Relaxed structures: Fm-3m Pt(110) on Cmcm ScSi(010)

4 cells of Pt(110) on 3 of ScSi(010), with [001] along [100]; the film is strained by +1.3% and −1.3% in the plane and +0.2% along its normal. The learned potential PET-MAD placed the film on the substrate, for up to three pairs of terminations. DFT then relaxed up to 6 Å on each side of the interface, with the rest of the substrate held and the rest of the film rigid, and the same atoms of each slab alone.

The interface (Pt36Sc18Si18), relaxed in r2SCAN+rVV10:
72
Lattice="0 3.986 0 -10.9886 0 0 0 0 38.4" pbc="T T F"
Sc -10.08 0.004 6.646
Sc -6.417 0.004 6.646
Sc -2.754 0.004 6.646
Si -8.247 1.996 7.098
Si -4.584 1.996 7.098
Si -0.921 1.996 7.098
Si -10.079 1.994 8.689
Si -6.416 1.994 8.689
Si -2.753 1.994 8.689
Sc -8.247 0 9.285
Sc -4.584 0 9.285
Sc -0.921 0 9.285
Sc -10.073 1.993 11.441
Sc -6.41 1.993 11.441
Sc -2.747 1.993 11.441
Si -8.241 0 12.02
Si -4.579 0 12.02
Si -0.916 0 12.02
Si -10.073 0 13.615
Si -6.41 0 13.615
Si -2.747 0 13.615
Sc -8.241 1.993 14.194
Sc -4.579 1.993 14.194
Sc -0.916 1.993 14.194
Sc -10.04 0 16.351
Sc -2.778 0 16.351
Sc -6.409 0 16.503
Si -0.915 1.993 16.811
Si -8.202 1.993 16.969
Si -4.617 1.993 16.969
Si -10.137 1.994 18.337
Si -2.682 1.993 18.337
Si -6.409 1.994 18.754
Sc -8.443 0.001 19.309
Sc -4.375 0.001 19.309
Sc -0.915 0.001 19.289
Pt -10.457 1.994 20.62
Pt -2.361 1.994 20.62
Pt -7.719 1.994 20.851
Pt -5.099 1.994 20.851
Pt -0.914 0.001 22.038
Pt -9.156 0.001 22.144
Pt -3.661 0.001 22.144
Pt -6.409 0.001 22.3
Pt -10.545 1.994 23.492
Pt -2.271 1.994 23.492
Pt -7.806 1.994 23.615
Pt -5.01 1.994 23.615
Pt -0.913 0.001 24.916
Pt -9.179 0.001 24.955
Pt -6.408 0.001 25.001
Pt -3.636 0.001 24.955
Pt -10.528 1.994 26.352
Pt -7.781 1.994 26.352
Pt -5.034 1.994 26.352
Pt -2.287 1.994 26.352
Pt -9.152 0.002 27.715
Pt -6.405 0.002 27.715
Pt -3.658 0.002 27.715
Pt -0.911 0.002 27.715
Pt -10.524 1.996 29.095
Pt -7.777 1.996 29.095
Pt -5.029 1.996 29.095
Pt -2.282 1.996 29.095
Pt -9.146 0.002 30.601
Pt -6.399 0.002 30.601
Pt -3.652 0.002 30.601
Pt -0.905 0.002 30.601
Pt -10.516 1.996 31.768
Pt -7.768 1.996 31.768
Pt -5.021 1.996 31.768
Pt -2.274 1.996 31.768

The strained slab of Fm-3m Pt(110) alone (Pt36), relaxed in r2SCAN+rVV10:
36
Lattice="0 3.986 0 -10.9886 0 0 0 0 24" pbc="T T F"
Pt -10.494 1.994 6.611
Pt -7.746 1.994 6.611
Pt -5 1.994 6.612
Pt -2.253 1.994 6.611
Pt -9.128 0.001 7.771
Pt -6.381 0.001 7.772
Pt -3.634 0.001 7.773
Pt -0.886 0.001 7.771
Pt -10.519 1.994 9.273
Pt -7.772 1.994 9.273
Pt -5.025 1.994 9.273
Pt -2.277 1.994 9.273
Pt -9.151 0 10.621
Pt -6.404 0 10.621
Pt -3.656 0 10.622
Pt -0.909 0 10.621
Pt -10.524 1.993 12.008
Pt -7.777 1.993 12.008
Pt -5.03 1.993 12.008
Pt -2.283 1.993 12.008
Pt -9.148 0.001 13.371
Pt -6.401 0.001 13.371
Pt -3.654 0.001 13.371
Pt -0.907 0.001 13.371
Pt -10.52 1.995 14.751
Pt -7.772 1.995 14.751
Pt -5.025 1.995 14.751
Pt -2.278 1.995 14.751
Pt -9.142 0.001 16.257
Pt -6.395 0.001 16.257
Pt -3.648 0.001 16.257
Pt -0.901 0.001 16.257
Pt -10.511 1.995 17.424
Pt -7.764 1.995 17.424
Pt -5.017 1.995 17.424
Pt -2.27 1.995 17.424
